Relaxed crystal structures

Cs3NbO4 (Imm2), relaxed in r2SCAN+rVV10:
{"group": "Imm2", "cell": {"a": 6.489, "b": 8.989, "c": 6.878}, "sites": [["Cs", "2a", 0, 0, 0], ["Cs", "4d", 0, 0.2391, 0.5089], ["Nb", "2b", 0, 0.5, 0.9672], ["O", "4c", 0.2674, 0, 0.3122], ["O", "4d", 0, 0.3284, 0.1171]]}

LaNbO4 (I41/a), relaxed in r2SCAN+rVV10:
{"group": "I4_1/a", "origin": 2, "cell": {"a": 5.39, "c": 11.553}, "sites": [["Nb", "4a", 0, 0.25, 0.125], ["La", "4b", 0, 0.25, 0.625], ["O", "16f", 0.1632, 0.0077, 0.2117]]}

CsMgNbO4 (F-43m), relaxed in r2SCAN+rVV10:
{"group": "F-43m", "cell": {"a": 8.65}, "sites": [["Nb", "4a", 0, 0, 0], ["Mg", "4c", 0.25, 0.25, 0.25], ["Cs", "4b", 0.5, 0.5, 0.5], ["O", "16e", 0.1227, 0.1227, 0.1227]]}

Ba3Nb2O8 (Cm), relaxed in r2SCAN+rVV10:
{"group": "Cm", "cell": {"a": 10.405, "b": 6.012, "c": 7.91, "beta": 115.96}, "sites": [["Ba", "2a", 0.01, 0, 0], ["Ba", "2a", 0.1953, 0, 0.5991], ["Ba", "2a", 0.7964, 0, 0.4008], ["Nb", "2a", 0.4026, 0, 0.2166], ["Nb", "2a", 0.5913, 0, 0.7833], ["O", "2a", 0.2969, 0, 0.9594], ["O", "2a", 0.6581, 0, 0.0406], ["O", "2a", 0.2705, 0, 0.3138], ["O", "2a", 0.7354, 0, 0.7054], ["O", "4b", 0.5153, 0.2519, 0.2999], ["O", "4b", 0.4793, 0.2503, 0.6905]]}

Ra3Nb2O8 (R-3m), relaxed in r2SCAN+rVV10:
{"group": "R-3m", "cell": {"a": 6.106, "c": 21.937}, "sites": [["Ra", "3a", 0, 0, 0], ["Ra", "6c", 0, 0, 0.2011], ["Nb", "6c", 0, 0, 0.4063], ["O", "6c", 0, 0, 0.3224], ["O", "18h", 0.1649, 0.8351, 0.5653]]}

Ba3Nb2O8 (R-3), relaxed in r2SCAN+rVV10:
{"group": "R-3", "cell": {"a": 6.015, "c": 21.345}, "sites": [["Ba", "3a", 0, 0, 0], ["Ba", "6c", 0, 0, 0.1994], ["Nb", "6c", 0, 0, 0.4057], ["O", "6c", 0, 0, 0.3197], ["O", "18f", 0.0005, 0.4772, 0.768]]}

YNbO4 (I41/a), relaxed in r2SCAN+rVV10:
{"group": "I4_1/a", "origin": 2, "cell": {"a": 5.183, "c": 10.925}, "sites": [["Nb", "4a", 0, 0.25, 0.125], ["Y", "4b", 0, 0.25, 0.625], ["O", "16f", 0.1793, 0.0007, 0.2154]]}
